Relaxed crystal structures

Mo (Im-3m), relaxed in r2SCAN:
{"group": "Im-3m", "cell": {"a": 3.151}, "sites": [["Mo", "2a", 0, 0, 0]]}

W7Cr (Im-3m), relaxed in r2SCAN:
{"group": "Im-3m", "cell": {"a": 6.276}, "sites": [["Cr", "2a", 0, 0, 0], ["W", "6b", 0, 0.5, 0.5], ["W", "8c", 0.25, 0.25, 0.25]]}

W7Cr (Im-3m), relaxed in OFR2:
{"group": "Im-3m", "cell": {"a": 6.246}, "sites": [["Cr", "2a", 0, 0, 0], ["W", "6b", 0, 0.5, 0.5], ["W", "8c", 0.25, 0.25, 0.25]]}
